Relaxed surfaces of Hg4CdTe5 (P21)

Miller indices refer to the conventional cell with roughly a = 12.2 Å, b = 7.5 Å, c = 16.5 Å, beta = 93.0°. A slab's termination, or an adsorbate's site, needn't be the most stable one. Unless it was free, the lattice is the bulk crystal's, which may come from another functional.

A (011) slab (12 Cd, 48 Hg and 60 Te atoms), relaxed in r2SCAN+rVV10 with the first 28 atoms held:
120
Lattice="12.0392 0 0 -0.8212 18.1599 0 0 0 34.4637" pbc="T T F"
Te 7.323 0.926 15.283
Te 11.547 10.316 15.317
Cd 6.454 3.605 15.408
Te 11.71 2.363 15.83
Hg 5.826 13.7 15.756
Hg 10.694 4.973 15.987
Te 3.895 11.672 16.042
Te 3.867 3.718 16.49
Te 8.451 13.31 16.592
Hg 3.021 6.427 16.658
Te 8.12 5.119 17.101
Hg 2.561 17.241 17.058
Cd 7.333 7.823 17.333
Te 0.415 6.456 17.697
Te 4.746 15.668 17.725
Hg 0.013 9.207 17.88
Hg 6.613 17.765 17.917
Te 9.221 16.823 18.19
Hg 11.205 1.156 18.349
Te 4.715 7.897 18.393
Hg 7.836 11.542 18.599
Hg 3.784 10.55 18.767
Te 9.209 9.173 18.92
Cd 3.885 2.476 19.034
Te 2.009 0.393 19.057
Hg 8.197 3.901 19.646
Te 6.503 1.627 19.674
Te 1.176 10.962 19.657
Te 3.225 10.799 6.671
Te 2.988 2.404 7.251
Te 7.641 11.862 7.674
Cd 4.946 12.504 7.931
Hg 3.271 4.893 8.116
Te -0.552 12.933 8.095
Te 7.013 3.833 8.164
Hg 9.513 4.622 8.433
Hg 1.802 14.082 8.445
Hg 8.777 14.043 8.741
Te -0.077 5.507 8.875
Hg 2.18 10.169 8.996
Te 4.238 14.965 9.053
Cd 6.43 6.268 9.343
Te 3.772 7.094 9.536
Hg 2.746 2.337 9.901
Hg 10.979 7.868 9.947
Te 8.206 8.234 10.127
Te 9.074 16.274 10.228
Cd 7.233 10.973 10.349
Hg 6.662 17.397 10.353
Te 5.382 0.757 10.911
Hg -0.345 12.532 10.857
Hg 7.3 2.892 11.008
Te 0.566 9.72 11.106
Te 9.937 1.951 11.293
Te 4.591 10.857 11.262
Hg 11.562 4.234 11.515
Hg 3.846 13.552 11.622
Cd 3.764 5.645 12.021
Te 9.149 12.043 12.128
Hg 7.83 14.424 12.156
Te 2.148 3.335 12.308
Te 1.233 13.994 12.612
Te 6.417 4.863 12.79
Hg 8.18 7.133 12.763
Te 5.506 15.152 13.337
Te 10.763 6.173 13.381
Hg 4.547 18.023 13.638
Hg 0.577 8.242 13.85
Cd 4.715 9.993 13.945
Hg 9.725 1.655 14.03
Te 3.218 7.529 14.037
Te 1.925 17.447 14.34
Hg 1.546 12.124 14.6
Te 7.227 8.904 14.692
Hg 8.773 11.187 14.911
Hg 2.411 1.897 15.045
Te 5.624 12.187 20.086
Te 10.855 3.2 20.153
Hg 0.621 5.459 20.414
Hg 4.521 15.094 20.564
Te 3.166 4.421 20.94
Hg 8.86 16.705 20.932
Cd 4.825 6.719 21.011
Te 1.865 14.521 21.086
Te 7.428 5.831 21.552
Hg 1.596 9.034 21.619
Hg 1.272 17.213 21.625
Hg 9.103 8.166 21.651
Te 6.502 15.989 22.228
Cd 6.434 0.496 22.301
Te 11.676 7.18 22.322
Hg 5.86 10.636 22.419
Hg 10.891 1.978 22.682
Te 10.76 17.437 22.82
Te 3.998 8.576 22.904
Te 3.787 0.648 23.265
Te 8.371 10.095 23.503
Hg 3.022 3.481 23.667
Te 8.21 2.072 23.83
Hg 2.181 14.246 23.779
Cd 7.266 4.803 24.184
Te 4.755 12.865 24.198
Te 0.302 3.82 24.381
Te 9.252 13.666 24.753
Hg 6.857 14.702 25.316
Cd 3.331 17.063 25.389
Te 4.784 4.496 25.525
Hg 7.491 8.399 25.488
Hg 11.278 6.972 25.608
Hg 10.678 15.783 25.607
Hg 3.458 6.863 25.727
Hg 8.391 0.247 25.902
Hg 11.842 1.746 25.947
Hg 4.763 10.843 25.905
Te 8.827 6.021 26.184
Te 1.356 8.47 26.166
Te 1.397 15.214 26.175
Te 5.653 16.666 26.845
Te 5.408 8.699 27.284
Te 9.95 17.941 27.345

A (12-2) slab (16 Cd, 64 Hg and 80 Te atoms), relaxed in r2SCAN+rVV10 with the first 58 atoms held:
160
Lattice="18.1785 0 0 4.2098 24.8757 0 0 0 27.5326" pbc="T T F"
Hg 15.459 9.773 11.527
Te 5.677 16.718 11.614
Te 12.414 20.782 11.55
Te 1.693 6.259 11.832
Te 13.194 1.933 11.858
Cd 9.677 20.207 11.956
Hg 16.513 23.916 11.95
Te 6.833 12.246 12.141
Te 18.95 22.647 12.148
Te 13.621 16.468 12.151
Hg 17.049 5.396 12.282
Hg 5.691 9.48 12.277
Te 2.598 1.757 12.532
Hg 10.877 15.82 12.511
Hg 17.892 20.108 12.592
Te 8.029 7.993 12.746
Te 14.786 12.198 12.689
Cd 7.022 5.375 12.847
Hg 18.232 15.958 12.888
Te 19.902 18.172 12.948
Te 8.414 22.505 12.949
Hg 5.985 21.201 12.988
Hg 12.133 11.379 13.087
Te 9.215 3.668 13.303
Hg 8.163 1.066 13.403
Te 16.023 7.772 13.388
Cd 13.308 7.089 13.714
Te 9.485 17.989 13.696
Te 17.305 3.091 13.818
Te 14.554 24.153 13.918
Hg 13.634 21.504 13.99
Hg 14.558 2.938 14.113
Hg 3.195 7.019 14.097
Te 3.703 9.753 14.182
Te 10.731 13.605 14.227
Hg 4.532 2.501 14.316
Hg 6.793 17.313 14.278
Hg 7.964 13.389 14.48
Te 15.83 19.786 14.512
Cd 14.863 17.133 14.608
Hg 19.125 23.087 14.841
Te 5.133 5.156 14.928
Te 11.87 9.221 14.865
Te 5.359 19.573 15.147
Te 16.86 15.247 15.172
Cd 9.133 8.646 15.27
Hg 15.969 12.355 15.264
Te 6.289 0.684 15.455
Te 13.078 4.907 15.465
Te 18.406 11.086 15.462
Hg 20.715 18.71 15.596
Hg 9.357 22.795 15.591
Hg 10.333 4.259 15.826
Te 6.264 15.071 15.846
Hg 17.348 8.547 15.907
Te 14.242 0.637 16.003
Te 11.695 21.308 16.06
Cd 10.688 18.69 16.162
Te 14.264 1.152 6.953
Te 11.41 22.581 7.054
Te 19.243 7.816 7.246
Te 7.779 11.962 7.231
Hg 11.927 20.048 7.391
Te 13.18 17.711 7.647
Hg 11.758 1.723 7.797
Te 8.868 7.24 7.878
Te 1.844 3.727 8.02
Te 13.895 13.589 8.186
Te 20.725 17.927 8.223
Hg 2.312 1.156 8.298
Hg 5.374 12.017 8.265
Hg 17.697 6.016 8.364
Te 9.956 3.619 8.523
Te 7.895 23.761 8.529
Hg 2.928 15.354 8.709
Cd 11.889 15.459 8.667
Te 15.099 9.282 8.838
Cd 6.503 6.971 9.158
Hg 13.016 11.16 9.194
Te 8.837 19.656 9.248
Hg 18.344 17.148 9.391
Hg 16.009 21.579 9.374
Te 15.081 24.028 9.436
Hg 14.456 1.95 9.47
Te 3.093 12.841 9.522
Hg 2.394 7.759 9.601
Te 4.809 9.166 9.624
Hg 6.71 21.416 9.561
Hg 12.316 22.865 9.613
Hg 7.662 2.783 9.803
Te 15.843 4.714 9.79
Hg 8.486 12.125 9.842
Hg 14.086 6.938 9.853
Te 9.618 14.99 10.085
Cd 8.029 17.247 10.197
Te 16.48 19.102 10.196
Hg 9.575 8.026 10.335
Cd 13.606 18.564 10.297
Te 5.664 4.626 10.458
Te 17.712 14.711 10.481
Hg 2.611 3.834 10.663
Te 10.783 10.672 10.701
Hg 14.843 14.411 10.679
Hg 3.708 18.62 10.835
Te 4.268 21.342 10.797
Te 7.028 0.316 10.939
Hg 4.19 0.014 11.093
Cd 11.104 3.736 11.141
Hg 5.089 14.073 11.143
Te 11.877 6.465 11.381
Te 7.733 10.907 16.144
Te 19.271 6.516 16.225
Hg 17.393 4.092 16.329
Hg 5.282 9.392 16.372
Hg 15.745 24.37 16.497
Hg 11.554 14.861 16.66
Te 13.037 17.155 16.733
Te 19.668 21.067 16.687
Te 20.811 16.18 16.844
Te 8.873 6.398 16.948
Te 13.759 12.643 16.983
Cd 16.835 20.413 17.131
Te 9.959 1.855 17.328
Te 7.158 22.968 17.336
Hg 12.766 9.985 17.441
Hg 8.206 15.949 17.588
Hg 18.05 16.217 17.565
Hg 6.904 20.137 17.58
Hg 5.86 5.404 17.68
Te 15.063 8.118 17.655
Cd 14.275 5.301 18.025
Hg 16.014 0.908 18.077
Hg 6.993 1.495 18.132
Hg 18.718 11.644 18.145
Hg 2.487 7.797 18.208
Hg 9.453 11.602 18.182
Te 8.949 18.483 18.363
Hg 3.736 17.919 18.508
Te 15.678 22.543 18.506
Hg 15.733 13.361 18.578
Te 5.177 8.011 18.697
Cd 12.923 21.832 18.681
Hg 21.512 21.962 18.697
Te 16.457 3.772 18.811
Cd 10.676 7.27 18.818
Te 10.004 14.209 18.887
Hg 9.292 23.385 18.857
Hg 11.18 3.483 18.996
Te 17.24 18.369 19.062
Cd 17.13 8.683 19.213
Hg 14.595 18.656 19.449
Te 6.185 3.592 19.599
Te 18.086 13.958 19.583
Te 21.912 24.438 19.608
Te 11.123 9.867 19.653
Te 4.883 19.895 19.783
Te 11.604 24.088 19.871
Te 19.437 9.639 20.067
Te 12.401 5.506 20.184
Te 12.327 19.638 20.28

A (11-1) slab (16 Cd, 64 Hg and 80 Te atoms), relaxed in r2SCAN+rVV10 with the first 58 atoms held:
160
Lattice="18.1785 0 0 7.3318 27.4414 0 0 0 26.397" pbc="T T F"
Te 2.248 6.444 11.029
Te 5.914 20.164 11.029
Hg 11.285 4.378 11.115
Cd 12.255 12.185 11.096
Hg 14.951 18.099 11.115
Cd 15.921 25.906 11.096
Hg 17.68 6.366 11.351
Hg 21.346 20.087 11.351
Te 7.326 0.933 11.504
Te 10.992 14.654 11.504
Te 8.255 8.716 11.607
Te 11.921 22.436 11.607
Hg 7.654 5.991 11.654
Hg 20.47 12.242 11.737
Hg 11.32 19.712 11.654
Hg 24.136 25.963 11.737
Hg 8.563 13.398 11.858
Hg 12.229 27.119 11.858
Te 13.467 2.767 12.047
Te 17.132 16.488 12.047
Te 16.2 8.603 12.188
Te 19.866 22.324 12.188
Te 4.302 10.449 12.55
Te 7.968 24.17 12.55
Hg 13.455 8.061 12.695
Hg 17.121 21.782 12.695
Hg 12.547 0.214 12.757
Hg 16.213 13.934 12.757
Hg 2.631 8.286 13.027
Hg 6.297 22.007 13.027
Hg 18.038 1.955 13.2
Te 9.412 4.503 13.199
Hg 21.703 15.676 13.2
Te 13.077 18.224 13.199
Te 12.063 10.452 13.32
Te 15.729 24.172 13.32
Te 17.364 4.59 13.742
Te 18.408 12.394 13.678
Te 21.03 18.31 13.742
Te 22.074 26.115 13.678
Hg 8.269 1.853 13.999
Hg 9.372 9.937 14.048
Hg 11.935 15.574 13.999
Hg 13.038 23.658 14.048
Hg 14.711 3.891 14.326
Te 7.937 12.34 14.345
Hg 18.377 17.611 14.326
Te 11.603 26.061 14.345
Cd 17.441 9.842 14.412
Cd 21.107 23.562 14.412
Te 10.607 0.523 14.812
Te 14.273 14.244 14.812
Te 13.309 6.327 14.895
Te 16.975 20.047 14.895
Hg 5.114 11.611 14.989
Hg 8.78 25.332 14.989
Hg 10.543 6.178 15.192
Hg 14.209 19.898 15.192
Te 7.228 0.786 7.166
Te 9.272 7.023 7.248
Te 12.856 20.751 7.237
Te 14.182 1.51 7.639
Te 14.831 9.368 7.584
Te 17.792 15.185 7.684
Te 5.187 9.183 7.894
Te 8.761 22.935 7.891
Te 17.966 23.201 7.941
Hg 6.824 6.865 8.323
Hg 10.411 20.626 8.321
Hg 12.467 27.301 8.407
Te 10.267 3.779 8.54
Hg 18.607 12.823 8.493
Hg 22.228 26.588 8.495
Te 14.003 17.101 8.59
Te 15.545 24.477 8.614
Te 11.574 10.863 8.65
Hg 11.568 1.425 8.914
Hg 7.566 2.935 8.86
Cd 14.724 6.988 8.86
Hg 9.15 11.894 8.979
Te 16.644 5.024 9.103
Hg 15.33 14.762 9.094
Te 20.147 18.857 9.093
Cd 18.11 20.657 9.173
Hg 3.113 8.307 9.297
Hg 6.681 22.121 9.335
Cd 13.741 22.313 9.297
Cd 10.202 8.44 9.415
Hg 11.524 16.995 9.627
Te 22.666 24.242 9.639
Cd 16.34 10.052 9.721
Te 19.174 10.522 9.653
Te 6.792 12.949 9.787
Te 10.324 26.722 9.92
Hg 15.437 2.674 9.982
Te 5.827 4.821 9.979
Hg 19.14 16.35 10.003
Te 9.36 18.612 10.041
Cd 19.815 24.053 9.956
Hg 10.013 23.9 10.208
Hg 6.205 10.183 10.317
Te 12.37 6.88 10.46
Te 18.652 26.546 10.546
Te 15.747 20.671 10.581
Te 17.638 0.941 10.704
Te 15.056 12.525 10.659
Te 21.349 14.676 10.677
Te 19.422 8.12 15.402
Te 4.294 14.312 15.446
Te 23.114 21.907 15.437
Te 0.575 0.532 15.547
Cd 13.333 11.62 15.566
Cd 16.805 25.431 15.636
Te 6.174 2.416 15.769
Te 9.853 16.162 15.773
Cd 19.901 13.28 15.92
Cd 23.472 27.115 15.896
Te 2.973 4.408 16.146
Te 8.754 8.069 16.114
Te 6.626 18.309 16.142
Te 12.615 21.923 16.163
Hg 18.588 5.237 16.318
Te 18.967 23.64 16.316
Te 18.066 15.605 16.423
Hg 22.189 18.968 16.38
Te 14.367 1.966 16.529
Cd 11.588 2.42 16.527
Hg 15.026 7.788 16.517
Hg 13.246 27.044 16.462
Te 15.669 10.422 16.619
Hg 9.233 13.448 16.632
Cd 15.276 15.935 16.802
Hg 2.679 9.838 16.955
Te 8.98 23.263 16.961
Hg 24.429 23.75 17.024
Hg 8.238 3.41 17.073
Te 5.478 9.813 17.073
Hg 11.966 17.132 17.051
Hg 10.291 9.947 17.178
Hg 2.95 2.073 17.359
Hg 6.633 16.011 17.411
Hg 17.788 20.878 17.456
Hg 15.52 4.066 17.63
Hg 20.904 24.881 17.586
Hg 19.207 17.607 17.697
Te 11.545 12.183 17.779
Hg 14.647 22.886 17.792
Te 10.507 4.473 17.91
Te 14.226 18.207 17.898
Te 15.166 25.711 17.855
Hg 9.981 25.474 18.029
Te 16.787 6.269 18.248
Hg 4.929 12.393 18.293
Te 20.417 19.831 18.358
Te 23.236 25.806 18.449
Te 20.311 12.117 18.461
Hg 15.119 13.518 18.512
Te 7.251 13.805 18.795
Te 3.897 0.14 18.964
Te 16.269 21.587 19.539

A (122) slab (16 Cd, 64 Hg and 80 Te atoms), relaxed in r2SCAN+rVV10 with the first 59 atoms held:
160
Lattice="18.1785 0 0 -2.0344 25.1472 0 0 0 27.4025" pbc="T T F"
Cd 9.63 17.875 11.331
Hg 5.912 24.509 11.39
Te 15.377 1.517 11.487
Hg 12.664 21.325 11.673
Cd 10.097 2.796 11.834
Te 0.094 5.078 11.847
Hg 17.714 0.006 11.873
Te 7.382 2.043 11.917
Hg 2.032 3.056 12.122
Hg 13.072 6.314 12.136
Te 5.543 11.892 12.148
Hg 0.33 13.564 12.099
Te 10.328 5.573 12.171
Te 13.218 9.1 12.426
Hg 5.718 6.395 12.528
Hg 15.985 9.417 12.527
Hg 7.98 10.709 12.648
Te 8.663 15.569 12.649
Te 16.079 12.435 12.753
Hg 3.778 17.055 13.002
Te 11.612 19.061 12.959
Hg 10.859 13.834 13.111
Te 0.956 16.085 13.075
Te 3.523 19.823 13.093
Hg 16.295 20.587 13.205
Te 14.538 22.731 13.215
Hg 6.27 20.108 13.262
Cd 13.806 17.371 13.472
Te 1.524 0.778 13.635
Hg 9.239 23.967 13.562
Te 4.047 4.545 13.747
Te 6.585 23.061 13.656
Te 11.535 1.59 13.935
Cd 14.272 2.292 13.977
Te 7.09 8.203 14.094
Te 14.464 5.095 14.285
Hg 17.156 5.976 14.424
Te 9.939 11.545 14.445
Hg 6.058 2.712 14.465
Cd 9.086 6.303 14.609
Te -0.493 8.708 14.575
Hg 5.368 12.938 14.668
Te 12.798 15.092 14.766
Hg 12.12 9.754 14.951
Cd 7.519 16.371 15.112
Te 15.694 18.654 15.125
Hg 15.136 13.582 15.151
Te 4.804 15.619 15.195
Te 4.999 0.32 15.426
Hg 17.964 1.992 15.378
Hg -0.546 16.632 15.4
Te 7.75 19.148 15.45
Hg 10.494 19.889 15.414
Te 10.64 22.676 15.705
Hg 3.139 19.971 15.807
Hg 13.407 22.993 15.805
Te 8.119 3.998 15.927
Hg 5.402 24.285 15.927
Te 15.535 0.864 16.031
Te 12.439 24.609 6.961
Te 7.972 3.459 7.076
Te 17.572 3.141 7.505
Te 10.576 6.646 7.577
Te 12.384 8.852 7.742
Cd 16.851 0.475 7.795
Hg 8.817 1.125 8.025
Te 15.125 12.626 8.004
Te 2.72 6.65 8.082
Te 0.456 17.154 8.138
Hg 1.884 4.064 8.282
Te 7.724 13.972 8.346
Te 10.689 17.349 8.744
Te 6.181 23.668 8.712
Cd 11.859 4.515 8.789
Hg 1.292 14.811 8.897
Hg 14.667 7.944 8.996
Hg -0.715 11.919 8.976
Te 13.524 20.64 9.006
Hg 8.366 11.56 9.144
Hg 13.893 0.53 9.331
Cd 10.263 14.706 9.29
Te 11.313 1.903 9.428
Te -1.799 23.85 9.375
Hg 2.207 0.437 9.502
Hg 6.884 3.54 9.593
Hg 13.238 17.87 9.659
Te 3.744 2.533 9.826
Te 14.319 5.297 9.795
Te 6.044 6.246 9.779
Hg 0.735 6.956 9.841
Hg 8.556 23.107 9.81
Hg 8.796 6.375 9.879
Te 17.009 9.038 9.883
Hg 16.008 20.572 9.911
Te 1.803 12.404 9.978
Cd 16.662 3.612 10.097
Hg 11.817 10.214 10.208
Hg 6.069 18.013 10.331
Te 9.093 9.396 10.443
Te 4.405 15.982 10.429
Cd 14.818 13.768 10.513
Te 11.996 13.036 10.66
Hg -0.014 17.438 10.816
Te 7.759 19.983 10.827
Hg 6.613 14.248 11.063
Te 15.155 16.561 11.101
Te 10.756 23.42 11.235
Te 0.088 20.288 11.305
Te 2.929 8.305 15.86
Te 11.171 7.405 16.171
Hg 3.017 5.604 16.292
Hg 10.683 2.637 16.389
Te 0.289 4.521 16.407
Te 14.179 11.023 16.368
Hg 5.498 8.233 16.638
Hg 15.917 8.551 16.609
Te 6.12 11.335 16.794
Te -0.988 14.319 16.849
Cd 13.381 5.631 16.873
Te 1.529 18.049 16.949
Hg 8.874 12.031 17.041
Te 9.085 15.008 17.086
Cd 11.853 15.829 17.345
Te 12.173 18.682 17.422
Te 4.441 21.836 17.36
Te 9.619 0.019 17.496
Te 15.408 22.389 17.668
Hg 4.631 1.713 17.76
Cd 6.536 5.21 17.862
Hg 15.077 19.647 17.918
Cd 6.487 19.954 17.937
Hg 3.503 16.279 17.992
Hg 9.531 8.572 18.059
Hg 12.547 12.069 18.306
Hg 4.418 12.734 18.274
Hg 9.646 23.238 18.35
Te 12.183 3.629 18.418
Hg 14.44 2 18.646
Te 4.054 4.236 18.587
Hg 15.44 15.539 18.568
Hg 7.32 16.326 18.557
Hg 16.572 4.79 18.7
Te 15.039 7.078 18.675
Cd 10.211 19.757 18.833
Te 7.048 7.715 18.908
Hg 7.548 0.145 19.135
Hg 0.24 19.281 19.057
Hg 13.428 23.475 19.078
Te 10.144 11.032 19.269
Hg 2.572 22.649 19.319
Te 2.538 14.134 19.382
Hg 3.322 7.616 19.543
Te 13.008 14.553 19.51
Te 5.402 17.838 19.507
Te 15.974 17.961 19.849
Te 8.243 21.202 19.804
Te 16.763 2.458 19.994
Te 11.313 24.673 20.061
Te 5.168 0.157 20.227
Te 0.417 21.556 20.434
